Relaxed structures: P6/mmm YSi2(11-20) on Im-3m Fe(111)

1 cell of YSi2(11-20) on 2 of Fe(111), with [0001] along [10-1]; the film is strained by +1.6% and −0.7% in the plane and +0.1% along its normal. The learned potential PET-MAD placed the film on the substrate, for up to three pairs of terminations. DFT then relaxed up to 6 Å on each side of the interface, with the rest of the substrate held and the rest of the film rigid, and the same atoms of each slab alone.

The interface (28 Fe, 12 Si and 6 Y atoms), relaxed in r2SCAN+rVV10:
46
Lattice="4.0375 0 0 0 6.9932 0 0 0 35.84" pbc="T T F"
Fe 0 2.331 6.816
Fe 2.019 5.828 6.816
Fe 0 0 7.64
Fe 2.019 3.497 7.64
Fe 2.019 1.165 8.464
Fe 0 4.662 8.464
Fe 0 2.331 9.288
Fe 2.019 5.828 9.288
Fe 0 0 10.112
Fe 2.019 3.497 10.112
Fe 2.019 1.165 10.936
Fe 0 4.662 10.936
Fe 0 2.331 11.76
Fe 2.019 5.828 11.76
Fe 0 -0.001 12.545
Fe 2.019 3.497 12.572
Fe 2.019 1.169 13.386
Fe 0 4.662 13.382
Fe 0.001 2.35 14.223
Fe 2.019 5.824 14.22
Fe 0.001 0.009 14.968
Fe 2.019 3.501 15.077
Fe 0.001 4.697 15.826
Fe 2.019 1.167 15.912
Fe 0.001 2.446 16.66
Fe 2.02 5.771 16.744
Fe 0.001 0.175 17.238
Fe 2.02 3.522 17.706
Si 0.001 5.022 18.215
Si 0.001 2.701 18.956
Y 2.02 0.494 19.2
Si 0.001 6.097 20.749
Si 0.001 1.53 21.025
Y 2.02 3.948 20.987
Si 0.001 2.929 22.912
Y 2.021 0.557 23.018
Si 0 5.27 22.957
Si 0 1.826 24.971
Y 2.018 4.166 24.952
Si 0.006 6.506 24.968
Y 2.017 0.672 27.026
Si 4.035 2.974 26.988
Si 4.035 5.363 26.985
Y 2.014 4.174 28.789
Si 0.002 1.894 29.075
Si 4.035 6.447 29.071

The strained slab of P6/mmm YSi2(11-20) alone (12 Si and 6 Y atoms), relaxed in r2SCAN+rVV10:
18
Lattice="4.0375 0 0 0 6.9932 0 0 0 24" pbc="T T F"
Si 4.033 2.829 6.925
Si 4.032 5.243 6.925
Y 2.014 0.539 7.178
Si 4.033 1.718 8.993
Y 2.014 4.034 8.981
Si 4.033 6.353 8.994
Y 2.015 0.535 11.025
Si 4.033 2.879 11.016
Si 4.03 5.184 11.012
Si 4.032 1.691 13.002
Y 2.013 4.031 12.983
Si 0 6.37 12.998
Si 4.029 2.838 15.019
Si 4.029 5.227 15.016
Y 2.011 0.536 15.056
Y 2.009 4.038 16.82
Si 4.034 1.759 17.106
Si 4.029 6.311 17.102
